Relaxed structures from a DFT study of interstitial He at the extrinsic stacking fault on (111) in Ge (Fd-3m)

They can include metastable forms, forms that only their symmetry keeps from distorting, and reference structures, such as a clean host or a free molecule. Many lattices were held, and may come from another functional. Learned potentials proposed many of the starting structures, and made any amorphous part.

A periodic cell with the fault and a point defect at one site (168 Ge and 1 He atoms), relaxed in r2SCAN:
169
Lattice="12.0491 -6.9566 0 0 13.9131 0 0 0 22.9983" pbc="T T T"
Ge 6.025 -3.478 2.439
Ge 10.041 -3.478 2.437
Ge 0.001 0.001 2.439
Ge 4.016 -0.002 2.435
Ge 8.032 0 2.437
Ge 12.047 0.002 2.436
Ge 2.008 3.479 2.436
Ge 6.025 3.478 2.437
Ge 10.041 3.479 2.437
Ge 4.016 6.957 2.436
Ge 8.035 6.958 2.435
Ge 2.008 10.435 2.437
Ge 8.034 -4.637 3.256
Ge 2.009 -1.16 3.256
Ge 6.025 -1.159 3.256
Ge 10.041 -1.159 3.256
Ge 0.001 2.32 3.256
Ge 4.017 2.317 3.25
Ge 8.034 2.319 3.256
Ge 2.006 5.799 3.251
Ge 6.028 5.8 3.251
Ge 10.042 5.798 3.256
Ge 0 9.277 3.256
Ge 4.017 9.276 3.256
Ge 8.033 -4.637 5.715
Ge 2.009 -1.16 5.714
Ge 6.025 -1.159 5.715
Ge 10.04 -1.159 5.714
Ge -0.001 2.319 5.714
Ge 4.016 2.313 5.707
Ge 8.033 2.319 5.714
Ge 2.003 5.801 5.707
Ge 6.03 5.801 5.707
Ge 10.041 5.798 5.714
Ge 0 9.277 5.714
Ge 4.016 9.276 5.714
Ge 10.042 -5.796 6.538
Ge 4.017 -2.318 6.538
Ge 8.033 -2.318 6.538
Ge 2.007 1.159 6.536
Ge 6.026 1.16 6.537
Ge 10.042 1.16 6.538
Ge -0.001 4.638 6.536
Ge 4.017 4.638 6.505
Ge 8.035 4.638 6.536
Ge 2.009 8.118 6.537
Ge 6.025 8.119 6.537
Ge 0.001 11.596 6.538
Ge 10.044 -5.795 9.019
Ge 8.033 -2.318 9.019
Ge 12.046 -2.316 9.017
Ge 2.009 1.157 9.017
Ge 6.024 1.157 9.017
Ge 10.038 1.162 9.019
Ge 4.016 4.639 8.97
Ge 8.036 4.641 9.017
Ge 2.005 8.118 9.017
Ge 6.028 8.118 9.017
Ge 0 11.596 9.019
Ge 4.017 11.592 9.019
Ge 8.035 -4.636 9.84
Ge 6.024 -1.161 9.84
Ge 10.038 -1.157 9.84
Ge 0.002 2.321 9.841
Ge 4.016 2.311 9.836
Ge 8.03 2.321 9.841
Ge 12.046 2.321 9.84
Ge 2.001 5.801 9.836
Ge 6.031 5.801 9.835
Ge 10.042 5.799 9.84
Ge 4.016 9.273 9.842
Ge 2.008 12.752 9.84
He 4.013 4.641 11.473
Ge 8.038 -4.63 12.295
Ge 6.029 -1.166 12.295
Ge 10.033 -1.158 12.295
Ge -0.001 2.32 12.298
Ge 4.017 2.273 12.311
Ge 8.036 2.319 12.298
Ge 12.046 2.328 12.295
Ge 1.968 5.822 12.312
Ge 6.066 5.822 12.311
Ge 10.05 5.799 12.295
Ge 4.017 9.278 12.298
Ge 2.005 12.747 12.295
Ge 10.042 -3.474 13.119
Ge 0.004 0.001 13.118
Ge 4.016 -0.031 13.128
Ge 8.028 0.001 13.119
Ge 12.021 0.017 13.129
Ge 2.002 3.476 13.122
Ge 6.03 3.476 13.121
Ge 10.039 3.483 13.119
Ge 4.016 6.964 13.122
Ge 8.06 6.973 13.129
Ge 2.006 10.432 13.12
Ge 6.027 10.432 13.119
Ge 6.024 -3.479 15.6
Ge 10.041 -3.477 15.6
Ge 0 0.001 15.599
Ge 4.015 -0.004 15.606
Ge 8.031 0.001 15.6
Ge 12.044 0.003 15.607
Ge 2.005 3.477 15.599
Ge 6.027 3.477 15.599
Ge 10.04 3.48 15.6
Ge 4.015 6.96 15.6
Ge 8.036 6.959 15.607
Ge 2.007 10.434 15.601
Ge 8.034 -4.634 16.425
Ge 6.026 -1.16 16.425
Ge 10.038 -1.159 16.425
Ge 0 2.32 16.424
Ge 4.016 2.32 16.42
Ge 8.033 2.32 16.424
Ge 2.008 5.798 16.419
Ge 6.024 5.798 16.42
Ge 10.044 5.798 16.425
Ge -0.001 9.279 16.426
Ge 4.017 9.277 16.424
Ge 2.007 12.753 16.425
Ge 8.032 -4.636 18.883
Ge 12.048 -4.638 18.881
Ge 6.024 -1.16 18.882
Ge 10.039 -1.16 18.883
Ge 4.015 2.318 18.878
Ge 8.033 2.319 18.881
Ge 2.007 5.797 18.878
Ge 6.024 5.798 18.878
Ge 10.041 5.797 18.882
Ge -0.001 9.277 18.883
Ge 4.015 9.276 18.881
Ge 2.007 12.753 18.882
Ge 10.041 -5.797 19.699
Ge 4.016 -2.319 19.699
Ge 8.032 -2.318 19.702
Ge 2.008 1.16 19.698
Ge 6.024 1.16 19.698
Ge 10.04 1.16 19.699
Ge 0 4.639 19.698
Ge 4.016 4.638 19.696
Ge 8.032 4.638 19.698
Ge 2.008 8.116 19.698
Ge 6.024 8.117 19.698
Ge -0.001 11.595 19.701
Ge 10.041 -5.797 22.158
Ge 4.016 -2.32 22.158
Ge 8.032 -2.319 22.16
Ge 2.008 1.159 22.157
Ge 6.024 1.16 22.157
Ge 10.04 1.16 22.157
Ge -0.001 4.638 22.157
Ge 4.016 4.638 22.156
Ge 8.032 4.638 22.157
Ge 2.007 8.116 22.157
Ge 6.024 8.116 22.158
Ge 0 11.594 22.16
Ge 6.024 -3.478 22.979
Ge 10.041 -3.478 22.977
Ge 0.001 0.001 22.978
Ge 4.016 0 22.975
Ge 8.032 0 22.977
Ge 12.048 0.001 22.976
Ge 2.008 3.479 22.975
Ge 6.024 3.479 22.976
Ge 10.041 3.479 22.977
Ge 4.016 6.957 22.975
Ge 8.033 6.957 22.975
Ge 2.008 10.434 22.977

A periodic cell with the fault and a point defect at one site (168 Ge and 1 He atoms), relaxed in r2SCAN:
169
Lattice="12.0491 -6.9566 0 0 13.9131 0 0 0 22.9983" pbc="T T T"
He 0.006 2.312 0.801
Ge 6.029 -3.481 2.442
Ge 10.041 -3.478 2.446
Ge 4.022 -0.003 2.439
Ge 8.038 -0.003 2.44
Ge 2.021 3.476 2.445
Ge 6.034 3.476 2.441
Ge 10.048 3.472 2.44
Ge 0.008 6.949 2.44
Ge 4.026 6.953 2.44
Ge 8.042 6.954 2.438
Ge 2.014 10.429 2.44
Ge 0.009 13.903 2.445
Ge 8.038 -4.64 3.261
Ge 6.03 -1.162 3.258
Ge 10.046 -1.162 3.261
Ge 0.007 2.316 3.308
Ge 4.027 2.317 3.261
Ge 8.041 2.315 3.258
Ge 2.02 5.793 3.26
Ge 6.035 5.795 3.258
Ge 10.05 5.791 3.26
Ge 0.008 9.269 3.257
Ge 4.023 9.272 3.258
Ge 2.016 12.747 3.261
Ge 6.031 -1.164 5.717
Ge 10.046 -1.163 5.719
Ge 4.024 2.314 5.72
Ge 8.039 2.314 5.717
Ge 2.015 5.793 5.719
Ge 6.03 5.793 5.717
Ge 10.045 5.791 5.718
Ge 0.006 9.271 5.716
Ge 4.021 9.271 5.717
Ge 8.037 9.27 5.719
Ge 2.015 12.748 5.719
Ge 0.006 2.314 5.752
Ge 4.024 -2.324 6.541
Ge 8.039 -2.323 6.541
Ge 2.021 1.152 6.548
Ge 6.033 1.155 6.541
Ge 10.048 1.156 6.541
Ge 0.007 4.64 6.548
Ge 4.024 4.634 6.541
Ge 8.038 4.633 6.541
Ge 2.014 8.112 6.54
Ge 6.03 8.112 6.541
Ge 10.042 8.108 6.548
Ge 0.006 11.59 6.54
Ge 8.038 -2.324 9.021
Ge 2.016 1.154 9.026
Ge 6.031 1.154 9.022
Ge 10.046 1.155 9.021
Ge 0.006 4.636 9.026
Ge 4.022 4.633 9.022
Ge 8.038 4.633 9.021
Ge 2.013 8.112 9.021
Ge 6.029 8.111 9.022
Ge 10.044 8.11 9.026
Ge 0.006 11.59 9.021
Ge 4.022 11.589 9.022
Ge 6.029 -1.165 9.843
Ge 10.044 -1.164 9.844
Ge 0.005 2.314 9.842
Ge 4.022 2.314 9.845
Ge 8.038 2.314 9.843
Ge 2.014 5.793 9.844
Ge 6.029 5.792 9.843
Ge 10.045 5.79 9.844
Ge 0.005 9.271 9.842
Ge 4.02 9.27 9.842
Ge 8.036 9.271 9.844
Ge 2.013 12.747 9.844
Ge 8.039 -4.642 12.298
Ge 2.015 -1.165 12.297
Ge 6.031 -1.164 12.297
Ge 10.047 -1.164 12.297
Ge 0.007 2.315 12.296
Ge 4.023 2.315 12.298
Ge 8.039 2.314 12.296
Ge 2.016 5.793 12.297
Ge 6.031 5.793 12.297
Ge 10.048 5.792 12.297
Ge 0.007 9.271 12.296
Ge 4.023 9.271 12.296
Ge 10.046 -3.483 13.118
Ge 0.006 -0.005 13.117
Ge 4.022 -0.005 13.117
Ge 8.038 -0.004 13.118
Ge 2.014 3.474 13.118
Ge 6.031 3.474 13.118
Ge 10.047 3.473 13.118
Ge 0.005 6.951 13.116
Ge 4.022 6.952 13.118
Ge 8.039 6.952 13.117
Ge 2.014 10.429 13.118
Ge 6.03 10.43 13.118
Ge 6.03 -3.482 15.598
Ge 10.047 -3.483 15.599
Ge 0.006 -0.004 15.598
Ge 4.021 -0.003 15.597
Ge 8.037 -0.004 15.598
Ge 2.013 3.474 15.599
Ge 6.031 3.475 15.598
Ge 10.046 3.473 15.598
Ge 0.005 6.951 15.596
Ge 4.022 6.953 15.598
Ge 8.04 6.953 15.597
Ge 2.014 10.43 15.598
Ge 8.038 -4.641 16.419
Ge 2.014 -1.164 16.419
Ge 6.029 -1.162 16.418
Ge 10.046 -1.163 16.419
Ge 0.006 2.315 16.423
Ge 4.024 2.316 16.419
Ge 8.039 2.315 16.421
Ge 2.015 5.794 16.419
Ge 6.033 5.795 16.418
Ge 10.048 5.792 16.419
Ge 0.006 9.269 16.418
Ge 4.023 9.272 16.421
Ge 8.038 -4.641 18.877
Ge 2.015 -1.164 18.877
Ge 6.027 -1.161 18.875
Ge 10.047 -1.163 18.877
Ge 0.006 2.315 18.881
Ge 4.023 2.315 18.877
Ge 8.039 2.315 18.879
Ge 2.015 5.794 18.877
Ge 6.034 5.796 18.875
Ge 10.046 5.793 18.877
Ge 0.006 9.268 18.874
Ge 4.023 9.272 18.879
Ge 4.022 -2.323 19.697
Ge 8.035 -2.32 19.689
Ge 2.017 1.154 19.696
Ge 6.031 1.157 19.697
Ge 10.047 1.156 19.697
Ge 0.007 4.637 19.696
Ge 4.027 4.637 19.689
Ge 8.04 4.634 19.697
Ge 2.016 8.112 19.697
Ge 6.031 8.114 19.697
Ge 10.046 8.111 19.696
Ge 0.007 11.586 19.689
Ge 8.013 -2.307 22.146
Ge 4.05 4.649 22.147
Ge 0.007 11.56 22.146
Ge 2.021 1.152 22.152
Ge 6.029 1.159 22.157
Ge 10.046 1.152 22.157
Ge 0.006 4.641 22.153
Ge 8.043 4.634 22.157
Ge 2.017 8.109 22.157
Ge 6.033 8.116 22.157
Ge 10.042 8.109 22.153
Ge 4.02 11.591 22.157
Ge 10.008 -3.459 22.962
Ge 4.025 -0.004 22.976
Ge 8.036 0.003 22.978
Ge 2.054 3.497 22.962
Ge 6.04 3.476 22.98
Ge 10.044 3.468 22.978
Ge 0.008 6.955 22.977
Ge 4.028 6.96 22.978
Ge 8.039 6.953 22.975
Ge 2.019 10.425 22.978
Ge 6.024 10.432 22.98
Ge 0.008 13.864 22.962

A periodic cell with the fault and a point defect at one site (168 Ge and 1 He atoms), relaxed in r2SCAN:
169
Lattice="12.0491 -6.9566 0 0 13.9131 0 0 0 22.9983" pbc="T T T"
Ge 12.048 -6.956 2.44
Ge 6.023 -3.478 2.437
Ge 10.039 -3.478 2.436
Ge 4.015 0 2.436
Ge 8.031 0 2.433
Ge 12.048 0.001 2.437
Ge 2.007 3.479 2.436
Ge 6.023 3.479 2.437
Ge 10.04 3.479 2.436
Ge 4.015 6.957 2.433
Ge 8.031 6.957 2.436
Ge 2.007 10.435 2.436
Ge 8.031 -4.637 3.254
Ge 2.008 -1.159 3.257
Ge 6.025 -1.158 3.253
Ge 10.039 -1.158 3.253
Ge -0.001 2.321 3.257
Ge 4.016 2.32 3.254
Ge 8.032 2.318 3.252
Ge 2.008 5.798 3.253
Ge 6.023 5.799 3.253
Ge 10.039 5.798 3.256
Ge -0.001 9.276 3.254
Ge 4.015 9.275 3.253
Ge 8.031 -4.637 5.712
Ge 12.048 -4.637 5.715
Ge 2.007 -1.159 5.715
Ge 6.026 -1.158 5.71
Ge 10.037 -1.157 5.71
Ge 4.015 2.319 5.711
Ge 8.03 2.317 5.71
Ge 12.047 2.319 5.711
Ge 2.008 5.799 5.71
Ge 6.02 5.799 5.71
Ge 10.038 5.797 5.715
Ge 4.015 9.273 5.711
Ge 10.038 -5.795 6.536
Ge 4.02 -2.321 6.528
Ge 8.032 -2.318 6.536
Ge 2.01 1.162 6.535
Ge 6.023 1.16 6.536
Ge 10.04 1.161 6.535
Ge -0.001 4.644 6.528
Ge 4.015 4.638 6.536
Ge 8.027 4.636 6.528
Ge 2.007 8.118 6.536
Ge 6.024 8.116 6.536
Ge -0.001 11.592 6.535
Ge 10.035 -5.794 9.014
Ge 4.043 -2.334 9.006
Ge 8.036 -2.318 9.017
Ge 2.013 1.163 9.013
Ge 6.022 1.156 9.017
Ge 10.038 1.163 9.016
Ge 4.011 4.638 9.016
Ge 8.004 4.622 9.006
Ge -0.001 4.67 9.006
Ge 2.01 8.12 9.017
Ge 6.025 8.113 9.017
Ge -0.001 11.588 9.013
Ge 8.03 -4.637 9.838
Ge 12.047 -4.591 9.824
Ge 6.031 -1.16 9.841
Ge 10.035 -1.152 9.841
Ge 4.015 2.319 9.838
Ge 8.026 2.312 9.84
Ge 12.047 2.318 9.837
Ge 2.011 5.805 9.841
Ge 6.014 5.796 9.841
Ge 9.999 5.774 9.824
Ge 4.019 9.269 9.841
Ge 2.047 12.73 9.824
He 0.001 -0.001 10.662
Ge 8.035 -4.64 12.295
Ge 2.015 -1.164 12.299
Ge 6.026 -1.161 12.296
Ge 10.041 -1.157 12.295
Ge 0 2.327 12.3
Ge 4.013 2.317 12.295
Ge 8.03 2.317 12.295
Ge 2.008 5.8 12.296
Ge 6.022 5.795 12.295
Ge 10.034 5.793 12.3
Ge 0 9.278 12.294
Ge 4.018 9.274 12.296
Ge 6.027 -3.481 13.116
Ge 10.041 -3.475 13.119
Ge 4.018 -0.003 13.119
Ge 8.032 -0.001 13.117
Ge 2.007 3.481 13.119
Ge 6.02 3.475 13.116
Ge 10.036 3.476 13.118
Ge -0.001 6.959 13.116
Ge 4.016 6.956 13.117
Ge 8.029 6.953 13.119
Ge 2.01 10.433 13.119
Ge 12.048 -6.957 13.166
Ge 10.039 -3.479 15.599
Ge 0 -0.001 15.63
Ge 4.017 -0.001 15.599
Ge 8.032 -0.002 15.598
Ge 2.009 3.478 15.599
Ge 6.024 3.477 15.597
Ge 10.04 3.475 15.599
Ge -0.001 6.955 15.597
Ge 4.016 6.956 15.598
Ge 8.031 6.955 15.599
Ge 2.007 10.432 15.599
Ge 6.024 10.433 15.597
Ge 2.013 -1.163 16.428
Ge 6.025 -1.161 16.421
Ge 10.041 -1.16 16.421
Ge 0 2.325 16.428
Ge 4.017 2.318 16.421
Ge 8.032 2.317 16.42
Ge 2.008 5.797 16.421
Ge 6.024 5.796 16.421
Ge 10.036 5.793 16.427
Ge 0 9.274 16.421
Ge 4.017 9.274 16.421
Ge 8.032 9.274 16.421
Ge 12.048 -4.635 18.884
Ge 2.01 -1.162 18.884
Ge 6.024 -1.161 18.879
Ge 10.04 -1.16 18.879
Ge 4.015 2.318 18.879
Ge 8.031 2.318 18.879
Ge 12.048 2.318 18.879
Ge 2.007 5.797 18.879
Ge 6.023 5.796 18.879
Ge 10.037 5.795 18.884
Ge 4.015 9.274 18.879
Ge 8.031 9.275 18.879
Ge 10.04 -5.797 19.698
Ge 4.018 -2.321 19.7
Ge 8.032 -2.32 19.697
Ge 2.008 1.159 19.699
Ge 6.024 1.159 19.697
Ge 10.04 1.159 19.697
Ge -0.001 4.64 19.7
Ge 4.016 4.637 19.697
Ge 8.03 4.636 19.7
Ge 2.007 8.116 19.697
Ge 6.024 8.115 19.697
Ge -0.001 11.593 19.698
Ge 10.04 -5.797 22.157
Ge 4.016 -2.32 22.158
Ge 8.031 -2.319 22.156
Ge 12.048 -2.318 22.158
Ge 2.006 1.159 22.158
Ge 6.022 1.159 22.156
Ge 10.039 1.16 22.156
Ge 4.015 4.637 22.156
Ge 8.03 4.637 22.158
Ge 2.006 8.116 22.156
Ge 6.023 8.116 22.156
Ge -0.001 11.594 22.157
Ge 6.024 -3.479 22.977
Ge 10.04 -3.478 22.976
Ge -0.001 0 22.978
Ge 4.015 0 22.976
Ge 8.032 0 22.973
Ge 12.048 0.001 22.977
Ge 2.007 3.479 22.976
Ge 6.023 3.478 22.977
Ge 10.04 3.479 22.975
Ge 4.015 6.957 22.973
Ge 8.032 6.957 22.976
Ge 2.008 10.435 22.976

A periodic cell with the fault and a point defect at one site (168 Ge and 1 He atoms), relaxed in r2SCAN:
169
Lattice="12.0491 -6.9566 0 0 13.9131 0 0 0 22.9983" pbc="T T T"
Ge 6.019 -3.476 2.443
Ge 10.041 -3.48 2.448
Ge 4.015 -0.001 2.448
Ge 8.032 -0.001 2.447
Ge 2.007 3.477 2.448
Ge 6.028 3.48 2.443
Ge 10.04 3.478 2.448
Ge -0.001 6.951 2.443
Ge 4.015 6.956 2.446
Ge 8.033 6.955 2.447
Ge 2.007 10.436 2.448
Ge -0.001 13.912 2.45
Ge 8.027 -4.635 3.256
Ge 2.008 -1.159 3.272
Ge 6.025 -1.159 3.266
Ge 10.04 -1.161 3.266
Ge 0 2.318 3.272
Ge 4.022 2.321 3.256
Ge 8.034 2.318 3.266
Ge 2.009 5.796 3.265
Ge 6.024 5.798 3.265
Ge 10.041 5.797 3.272
Ge 0 9.269 3.256
Ge 4.015 9.275 3.265
Ge 8.012 -4.627 5.711
Ge 2.007 -1.16 5.732
Ge 6.021 -1.157 5.725
Ge 10.039 -1.163 5.724
Ge 0 2.317 5.732
Ge 4.036 2.33 5.711
Ge 8.035 2.319 5.725
Ge 2.009 5.793 5.724
Ge 6.025 5.8 5.724
Ge 10.041 5.797 5.732
Ge -0.001 9.252 5.711
Ge 4.011 9.275 5.724
Ge 10.008 -5.778 6.54
Ge 4.016 -2.319 6.547
Ge 8.028 -2.315 6.547
Ge 2.042 1.179 6.54
Ge 6.03 1.161 6.548
Ge 10.039 1.154 6.548
Ge 0 4.637 6.547
Ge 4.021 4.641 6.547
Ge 8.032 4.638 6.547
Ge 2.009 8.11 6.547
Ge 6.019 8.118 6.547
Ge 0 11.556 6.54
He 0.005 0.004 7.783
Ge 10.007 -5.779 9.034
Ge 4.015 -2.319 9.028
Ge 8.028 -2.315 9.028
Ge 2.04 1.178 9.035
Ge 6.028 1.161 9.029
Ge 10.039 1.154 9.029
Ge -0.001 4.637 9.028
Ge 4.019 4.642 9.028
Ge 8.032 4.637 9.028
Ge 12.048 4.6 9.034
Ge 2.009 8.111 9.028
Ge 6.019 8.117 9.028
Ge 12.047 -4.64 9.842
Ge 10.039 5.797 9.843
Ge 4.011 9.275 9.85
Ge 2.005 12.754 9.843
Ge 6.021 -1.157 9.851
Ge 10.038 -1.163 9.85
Ge 4.033 2.33 9.863
Ge 8.034 2.319 9.851
Ge 12.048 2.297 9.862
Ge 2.008 5.794 9.85
Ge 6.025 5.799 9.85
Ge 8.012 9.286 9.863
Ge 8.028 -4.634 12.314
Ge 2.008 -1.158 12.299
Ge 6.024 -1.157 12.305
Ge 10.039 -1.159 12.305
Ge 0 2.32 12.298
Ge 4.021 2.323 12.314
Ge 8.034 2.32 12.305
Ge 2.009 5.798 12.305
Ge 6.025 5.799 12.305
Ge 10.041 5.798 12.299
Ge -0.001 9.271 12.313
Ge 4.015 9.276 12.305
Ge 6.02 -3.476 13.131
Ge 10.041 -3.478 13.126
Ge -0.001 0.001 13.123
Ge 4.014 0 13.126
Ge 8.031 0 13.128
Ge 12.048 -0.004 13.13
Ge 2.006 3.478 13.126
Ge 6.027 3.481 13.131
Ge 10.04 3.48 13.126
Ge 4.015 6.957 13.127
Ge 8.033 6.957 13.126
Ge 2.007 10.436 13.125
Ge 6.022 -3.477 15.61
Ge 10.04 -3.478 15.607
Ge -0.001 0 15.603
Ge 4.015 0 15.606
Ge 8.031 0.001 15.608
Ge 12.048 -0.002 15.609
Ge 2.007 3.478 15.606
Ge 6.025 3.48 15.61
Ge 10.04 3.479 15.607
Ge 4.015 6.957 15.607
Ge 8.032 6.957 15.607
Ge 2.007 10.435 15.606
Ge 8.032 -4.637 16.429
Ge 2.007 -1.159 16.428
Ge 6.024 -1.158 16.431
Ge 10.039 -1.159 16.431
Ge -0.001 2.319 16.428
Ge 4.016 2.32 16.429
Ge 8.033 2.32 16.431
Ge 2.009 5.797 16.43
Ge 6.025 5.799 16.431
Ge 10.042 5.798 16.429
Ge 0 9.276 16.429
Ge 4.015 9.276 16.43
Ge 8.032 -4.638 18.888
Ge 12.048 -4.639 18.887
Ge 6.023 -1.159 18.889
Ge 10.039 -1.16 18.889
Ge 4.014 2.318 18.888
Ge 8.031 2.318 18.889
Ge 12.047 2.318 18.888
Ge 2.007 5.796 18.888
Ge 6.023 5.797 18.889
Ge 10.04 5.797 18.887
Ge 4.014 9.274 18.889
Ge 2.006 12.753 18.887
Ge 10.04 -5.797 19.707
Ge 4.014 -2.319 19.705
Ge 8.032 -2.319 19.707
Ge 2.007 1.159 19.707
Ge 6.023 1.159 19.707
Ge 10.04 1.159 19.707
Ge -0.001 4.636 19.705
Ge 4.015 4.637 19.707
Ge 8.033 4.638 19.705
Ge 2.007 8.116 19.707
Ge 6.024 8.116 19.707
Ge -0.001 11.594 19.707
Ge 10.04 -5.798 22.167
Ge 8.032 -2.32 22.167
Ge 2.007 1.158 22.167
Ge 6.024 1.159 22.167
Ge 10.04 1.158 22.167
Ge -0.001 4.635 22.164
Ge 4.016 4.637 22.166
Ge 8.033 4.638 22.164
Ge 12.048 4.637 22.166
Ge 2.007 8.115 22.166
Ge 6.024 8.116 22.166
Ge 4.014 11.594 22.164
Ge 6.022 -3.477 22.983
Ge 10.041 -3.479 22.987
Ge 0 -0.001 22.988
Ge 4.016 -0.001 22.986
Ge 8.032 -0.001 22.986
Ge 2.008 3.477 22.986
Ge 6.026 3.479 22.983
Ge 10.04 3.478 22.986
Ge 0 6.953 22.983
Ge 4.016 6.956 22.985
Ge 8.033 6.956 22.986
Ge 2.008 10.435 22.986

A periodic cell with the fault and a point defect at one site (168 Ge and 1 He atoms), relaxed in r2SCAN:
169
Lattice="12.0491 -6.9566 0 0 13.9131 0 0 0 22.9983" pbc="T T T"
He 4.016 2.317 0.8
Ge 10.039 -3.477 2.438
Ge 0.002 0.002 2.438
Ge 4.015 -0.008 2.442
Ge 8.029 0.001 2.436
Ge 12.047 0 2.44
Ge 2.001 3.482 2.442
Ge 6.031 3.482 2.443
Ge 10.042 3.479 2.437
Ge 4.016 6.953 2.436
Ge 8.035 6.957 2.437
Ge 2.008 10.432 2.438
Ge 6.024 10.432 2.439
Ge 8.033 -4.638 3.255
Ge 12.046 -4.635 3.259
Ge 6.024 -1.162 3.258
Ge 10.037 -1.158 3.256
Ge 4.016 2.319 3.304
Ge 8.035 2.321 3.259
Ge 2.006 5.798 3.259
Ge 6.028 5.798 3.258
Ge 10.044 5.798 3.255
Ge 0 9.276 3.256
Ge 4.016 9.272 3.256
Ge 2.008 12.75 3.258
Ge 8.034 -4.638 5.714
Ge 12.047 -4.637 5.717
Ge 6.025 -1.16 5.716
Ge 10.041 -1.16 5.715
Ge 4.017 2.318 5.748
Ge 8.035 2.318 5.717
Ge 2.009 5.799 5.717
Ge 6.026 5.799 5.717
Ge 10.041 5.796 5.714
Ge 0 9.276 5.715
Ge 4.016 9.275 5.714
Ge 2.008 12.752 5.717
Ge 10.041 -5.798 6.538
Ge 4.017 -2.319 6.538
Ge 8.034 -2.319 6.539
Ge 2.003 1.156 6.545
Ge 6.031 1.157 6.546
Ge 10.043 1.159 6.539
Ge 0.001 4.639 6.539
Ge 4.018 4.644 6.546
Ge 8.034 4.637 6.538
Ge 2.009 8.117 6.539
Ge 6.026 8.118 6.539
Ge 0 11.594 6.539
Ge 10.041 -5.796 9.018
Ge 4.018 -2.318 9.018
Ge 8.034 -2.318 9.019
Ge 2.007 1.159 9.024
Ge 6.028 1.159 9.024
Ge 10.043 1.16 9.019
Ge 0.001 4.639 9.019
Ge 4.017 4.641 9.024
Ge 8.034 4.639 9.019
Ge 2.01 8.118 9.019
Ge 6.026 8.118 9.019
Ge 0.001 11.595 9.019
Ge 8.033 -4.637 9.84
Ge 12.048 -4.637 9.842
Ge 2.008 -1.161 9.842
Ge 6.025 -1.16 9.842
Ge 10.041 -1.159 9.841
Ge 4.016 2.319 9.841
Ge 8.035 2.32 9.842
Ge 2.007 5.799 9.842
Ge 6.026 5.799 9.842
Ge 10.041 5.798 9.84
Ge 0 9.276 9.841
Ge 4.017 9.276 9.841
Ge 8.034 -4.636 12.294
Ge 2.01 -1.158 12.295
Ge 6.025 -1.158 12.295
Ge 10.042 -1.158 12.294
Ge 0 2.322 12.296
Ge 4.017 2.321 12.295
Ge 8.035 2.321 12.295
Ge 2.008 5.799 12.295
Ge 6.027 5.799 12.295
Ge 10.042 5.799 12.294
Ge 0.001 9.278 12.294
Ge 4.017 9.277 12.295
Ge 6.025 -3.478 13.116
Ge 10.04 -3.477 13.117
Ge 0.001 0.002 13.115
Ge 4.017 0.001 13.117
Ge 8.032 0.002 13.115
Ge 2.008 3.48 13.117
Ge 6.025 3.48 13.116
Ge 10.042 3.48 13.117
Ge -0.001 6.958 13.116
Ge 4.017 6.957 13.115
Ge 8.034 6.958 13.116
Ge 2.009 10.436 13.117
Ge 6.024 -3.478 15.596
Ge 10.039 -3.477 15.596
Ge 0 0.002 15.595
Ge 4.016 0.001 15.597
Ge 8.031 0.001 15.594
Ge 12.048 0.001 15.596
Ge 2.007 3.479 15.597
Ge 6.023 3.478 15.596
Ge 10.041 3.48 15.596
Ge 4.016 6.956 15.595
Ge 8.033 6.958 15.596
Ge 2.008 10.435 15.596
Ge 8.032 -4.637 16.419
Ge 2.008 -1.159 16.417
Ge 6.024 -1.159 16.417
Ge 10.039 -1.157 16.416
Ge -0.001 2.321 16.418
Ge 4.016 2.32 16.421
Ge 8.034 2.32 16.417
Ge 2.007 5.799 16.417
Ge 6.026 5.798 16.417
Ge 10.043 5.8 16.417
Ge 0 9.277 16.419
Ge 4.017 9.274 16.416
Ge 8.031 -4.637 18.877
Ge 12.046 -4.637 18.875
Ge 6.023 -1.161 18.875
Ge 10.035 -1.157 18.872
Ge 4.014 2.318 18.88
Ge 8.031 2.319 18.875
Ge 12.047 2.32 18.877
Ge 2.006 5.798 18.875
Ge 6.023 5.798 18.874
Ge 10.042 5.8 18.873
Ge 4.014 9.271 18.873
Ge 2.006 12.753 18.875
Ge 10.04 -5.796 19.696
Ge 8.031 -2.318 19.695
Ge 12.044 -2.315 19.686
Ge 2.004 1.159 19.694
Ge 6.025 1.158 19.694
Ge 10.04 1.161 19.695
Ge 4.015 4.641 19.694
Ge 8.036 4.64 19.686
Ge 2.006 8.116 19.695
Ge 6.024 8.116 19.695
Ge -0.001 11.595 19.695
Ge 4.015 11.59 19.687
Ge 12.021 -2.304 22.144
Ge 8.057 4.652 22.143
Ge 4.014 11.563 22.144
Ge 10.041 -5.795 22.156
Ge 8.028 -2.32 22.155
Ge 2.001 1.156 22.151
Ge 6.028 1.155 22.151
Ge 10.036 1.163 22.155
Ge 4.014 4.644 22.151
Ge 2.003 8.111 22.155
Ge 6.024 8.113 22.155
Ge 0.002 11.594 22.155
Ge 10.033 -3.478 22.976
Ge 4.015 -0.046 22.96
Ge 8.032 -0.001 22.973
Ge 12.042 0.006 22.978
Ge 1.967 3.501 22.96
Ge 6.063 3.501 22.961
Ge 10.047 3.48 22.976
Ge 4.014 6.957 22.974
Ge 8.035 6.963 22.976
Ge 12.047 6.956 22.975
Ge 2.003 10.427 22.976
Ge 6.026 10.428 22.977
